Relaxed structures: bilayer V2Te2O7F2

The layers stand free in vacuum.

One layer alone (2 F, 7 O, 2 Te and 2 V atoms), relaxed in r2SCAN+rVV10:
13
Lattice="4.8671 0.0516 0 -0.1304 7.1256 0 0 0 25.92" pbc="T T F"
O 4.041 0.668 13.138
F 1.888 2.358 14.03
Te 3.181 4.663 14.394
V 3.419 1.269 14.457
O 2.068 6.703 14.679
O 4.209 3.078 14.766
O 4.324 5.542 15.637
O 1.886 4.376 15.722
O 0.022 0.885 15.789
V 0.803 2.675 16.078
Te 0.983 6.488 16.206
F 2.373 1.57 16.433
O 0.275 3.164 17.477
